Relaxed point defects in TaAlHf2C2 (P63/mmc)

Each is one defect in a periodic cell, named by the atoms that it adds and removes. Nearby atoms may have rearranged, and its site needn't be the most stable one. Unless it was free, the lattice is the bulk crystal's, which may come from another functional.

One interstitial He atom (Al6C12HeHf12Ta6), relaxed in r2SCAN with the lattice free:
37
Lattice="-4.8496 -2.7999 0 4.8496 -2.7999 0 0 0 19.4164" pbc="T T T"
C -1.597 -4.655 1.234
C 1.597 -4.655 1.234
C 0 -1.889 1.234
Hf -1.617 -0.933 2.433
Hf 1.617 -0.933 2.433
Hf 0 -3.733 2.489
Al -2.316 -2.396 4.839
Al 2.316 -2.396 4.839
Al 0 -0.808 4.839
He 0 -3.733 4.961
Hf 0 -3.733 7.185
Hf -1.617 -0.933 7.246
Hf 1.617 -0.933 7.246
C -1.596 -4.655 8.447
C 1.596 -4.655 8.447
C 0 -1.89 8.447
Ta 0 -5.597 9.72
Ta -1.614 -2.801 9.72
Ta 1.614 -2.801 9.72
C 0 -3.733 11.018
C -1.617 -0.933 11.014
C 1.617 -0.933 11.014
Hf -3.233 -1.867 12.224
Hf 0 -1.867 12.224
Hf 3.233 -1.867 12.224
Al 0 -5.598 14.548
Al -1.615 -2.801 14.548
Al 1.615 -2.801 14.548
Hf -3.233 -1.867 16.873
Hf 0 -1.867 16.873
Hf 3.233 -1.867 16.873
C 0 -3.733 18.078
C -1.617 -0.933 18.082
C 1.617 -0.933 18.082
Ta 0 -5.598 19.376
Ta -1.615 -2.801 19.376
Ta 1.615 -2.801 19.376
